Relaxed structures: P4/nmm PbBrF(001) on Cmcm InBr(010)

5 cells of PbBrF(001) on 4 of InBr(010), with [2-10] along [100]; the film is strained by −2.7% and −3.6% in the plane and +5.4% along its normal. The learned potential PET-MAD placed the film on the substrate, for up to three pairs of terminations. DFT then relaxed up to 6 Å on each side of the interface, with the rest of the substrate held and the rest of the film rigid, and the same atoms of each slab alone.

The interface (62 Br, 30 F, 32 In and 30 Pb atoms), relaxed in r2SCAN+rVV10:
154
Lattice="8.9983 0 0 0 9.0797 0 0 0 60.48" pbc="T T F"
In 0.002 3.402 6.78
In 4.501 3.402 6.78
In 0.002 7.942 6.78
In 4.501 7.942 6.78
Br 2.249 1.142 7.368
Br 6.748 1.142 7.368
Br 2.249 5.682 7.368
Br 6.748 5.682 7.368
Br 0 3.412 9.771
Br 4.5 3.412 9.771
Br 0 7.952 9.771
Br 4.5 7.952 9.771
In 2.25 1.138 10.351
In 6.75 1.138 10.351
In 2.25 5.678 10.351
In 6.75 5.678 10.351
In 2.25 3.405 12.923
In 6.749 3.405 12.923
In 2.25 7.945 12.923
In 6.749 7.945 12.923
Br 0 1.135 13.517
Br 4.499 1.135 13.517
Br 0 5.675 13.517
Br 4.499 5.675 13.517
Br 2.25 3.405 15.908
Br 6.749 3.405 15.908
Br 2.25 7.945 15.908
Br 6.749 7.945 15.908
In 0 1.135 16.502
In 4.499 1.135 16.502
In 0 5.675 16.502
In 4.499 5.675 16.502
In 0 3.405 19.031
In 4.499 3.405 19.031
In 0 7.945 19.031
In 4.499 7.945 19.031
Br 2.25 1.135 19.625
Br 6.749 1.135 19.625
Br 2.25 5.675 19.625
Br 6.749 5.675 19.625
Br 0 3.405 22.016
Br 4.499 3.405 22.016
Br 0 7.945 22.016
Br 4.499 7.945 22.016
In 2.25 1.135 22.61
In 6.749 1.135 22.61
In 2.25 5.675 22.61
In 6.749 5.675 22.61
In 2.24 3.429 25.168
In 6.794 3.427 25.176
In 2.242 7.923 25.158
In 6.792 7.928 25.168
Br 4.504 1.143 25.611
Br 4.52 5.67 25.744
Br 0.02 1.133 25.754
Br 0.003 5.682 25.855
Br 2.254 7.906 28.13
Br 6.783 7.945 28.149
Br 2.231 3.444 28.151
Br 6.792 3.42 28.169
In 4.496 1.146 28.57
In 0.023 1.123 28.739
In 4.537 5.687 28.731
In 0.031 5.675 28.854
Br 8.284 2.935 31.998
Br 2.88 4.725 31.999
Br 6.489 6.562 31.991
Br 1.103 8.367 31.988
Br 4.702 1.105 32.079
Pb 0.191 5.648 33.332
Pb 7.403 0.19 33.367
Pb 1.982 2.022 33.368
Pb 5.6 3.842 33.367
Pb 3.784 7.453 33.368
F 2.887 0.192 34.859
F 0.194 1.107 34.863
F 6.498 2.02 34.857
F 3.787 2.928 34.862
F 1.089 3.832 34.853
F 7.391 4.744 34.857
F 4.691 5.648 34.859
F 1.99 6.552 34.857
F 8.293 7.463 34.854
F 5.597 8.364 34.861
Pb 4.692 1.107 36.361
Pb 8.289 2.927 36.369
Pb 2.888 4.738 36.368
Pb 6.495 6.556 36.371
Pb 1.094 8.367 36.371
Br 7.391 0.199 37.654
Br 1.992 2.015 37.654
Br 5.591 3.831 37.654
Br 0.192 5.647 37.654
Br 3.792 7.463 37.654
Br 4.694 1.11 40.021
Br 8.293 2.926 40.021
Br 2.894 4.742 40.021
Br 6.493 6.558 40.021
Br 1.094 8.374 40.021
Pb 7.392 0.202 41.305
Pb 1.993 2.017 41.305
Pb 5.592 3.833 41.305
Pb 0.193 5.649 41.305
Pb 3.793 7.465 41.305
F 2.892 0.203 42.816
F 0.195 1.11 42.818
F 6.491 2.019 42.816
F 3.794 2.926 42.818
F 1.092 3.835 42.816
F 7.393 4.742 42.818
F 4.692 5.651 42.816
F 1.994 6.558 42.818
F 8.291 7.467 42.816
F 5.594 8.374 42.818
Pb 4.694 1.112 44.326
Pb 8.293 2.928 44.326
Pb 2.894 4.744 44.326
Pb 6.493 6.56 44.326
Pb 1.094 8.376 44.326
Br 7.391 0.199 45.611
Br 1.992 2.015 45.611
Br 5.591 3.831 45.611
Br 0.192 5.647 45.611
Br 3.792 7.463 45.611
Br 4.694 1.11 47.978
Br 8.293 2.926 47.978
Br 2.894 4.742 47.978
Br 6.493 6.558 47.978
Br 1.094 8.374 47.978
Pb 7.393 0.202 49.272
Pb 1.994 2.018 49.272
Pb 5.593 3.833 49.272
Pb 0.194 5.649 49.272
Pb 3.793 7.465 49.272
F 2.894 0.202 50.786
F 0.197 1.109 50.792
F 6.494 2.018 50.786
F 3.797 2.925 50.792
F 1.095 3.834 50.786
F 7.396 4.741 50.792
F 4.694 5.65 50.786
F 1.997 6.557 50.792
F 8.293 7.466 50.786
F 5.596 8.373 50.792
Pb 4.691 1.112 52.307
Pb 8.29 2.928 52.307
Pb 2.891 4.744 52.307
Pb 6.491 6.56 52.307
Pb 1.092 8.376 52.307
Br 7.396 0.199 53.674
Br 1.996 2.015 53.674
Br 5.596 3.831 53.674
Br 0.197 5.647 53.674
Br 3.796 7.463 53.674

The strained slab of P4/nmm PbBrF(001) alone (30 Br, 30 F and 30 Pb atoms), relaxed in r2SCAN+rVV10:
90
Lattice="8.9983 0 0 0 9.0797 0 0 0 35.84" pbc="T T F"
Br 4.694 1.107 7.095
Br 8.293 2.922 7.098
Br 2.893 4.738 7.095
Br 6.493 6.556 7.098
Br 1.093 8.372 7.098
Pb 7.392 0.2 8.451
Pb 1.994 2.016 8.451
Pb 5.592 3.832 8.45
Pb 0.193 5.647 8.45
Pb 3.792 7.463 8.451
F 2.894 0.199 9.953
F 0.193 1.109 9.955
F 6.492 2.015 9.953
F 3.794 2.923 9.959
F 1.096 3.831 9.953
F 7.392 4.74 9.955
F 4.692 5.646 9.953
F 1.992 6.555 9.958
F 8.292 7.463 9.953
F 5.594 8.371 9.956
Pb 4.692 1.107 11.463
Pb 8.293 2.924 11.461
Pb 2.894 4.739 11.463
Pb 6.492 6.554 11.462
Pb 1.093 8.372 11.461
Br 7.392 0.199 12.764
Br 1.993 2.015 12.764
Br 5.592 3.831 12.764
Br 0.193 5.647 12.764
Br 3.793 7.463 12.764
Br 4.694 1.11 15.131
Br 8.294 2.926 15.131
Br 2.895 4.742 15.131
Br 6.494 6.558 15.131
Br 1.095 8.374 15.131
Pb 7.393 0.202 16.415
Pb 1.994 2.018 16.415
Pb 5.593 3.833 16.415
Pb 0.194 5.649 16.415
Pb 3.794 7.465 16.415
F 2.893 0.203 17.926
F 0.196 1.11 17.927
F 6.492 2.019 17.926
F 3.795 2.926 17.927
F 1.093 3.835 17.926
F 7.394 4.742 17.927
F 4.693 5.651 17.926
F 1.995 6.558 17.927
F 8.292 7.467 17.926
F 5.595 8.374 17.927
Pb 4.694 1.112 19.436
Pb 8.294 2.928 19.436
Pb 2.895 4.744 19.436
Pb 6.494 6.56 19.436
Pb 1.095 8.376 19.436
Br 7.392 0.199 20.721
Br 1.993 2.015 20.721
Br 5.592 3.831 20.721
Br 0.193 5.647 20.721
Br 3.793 7.463 20.721
Br 4.694 1.11 23.088
Br 8.294 2.926 23.088
Br 2.895 4.742 23.088
Br 6.494 6.558 23.088
Br 1.095 8.374 23.088
Pb 7.394 0.202 24.382
Pb 1.995 2.018 24.382
Pb 5.594 3.834 24.382
Pb 0.195 5.65 24.382
Pb 3.794 7.465 24.382
F 2.895 0.202 25.896
F 0.198 1.109 25.902
F 6.495 2.018 25.896
F 3.798 2.925 25.902
F 1.096 3.834 25.896
F 7.397 4.741 25.902
F 4.695 5.65 25.896
F 1.998 6.557 25.902
F 8.294 7.466 25.896
F 5.597 8.373 25.902
Pb 4.692 1.112 27.417
Pb 8.291 2.928 27.417
Pb 2.892 4.744 27.417
Pb 6.492 6.56 27.417
Pb 1.093 8.376 27.417
Br 7.396 0.199 28.784
Br 1.997 2.015 28.784
Br 5.597 3.831 28.784
Br 0.198 5.647 28.784
Br 3.797 7.463 28.784
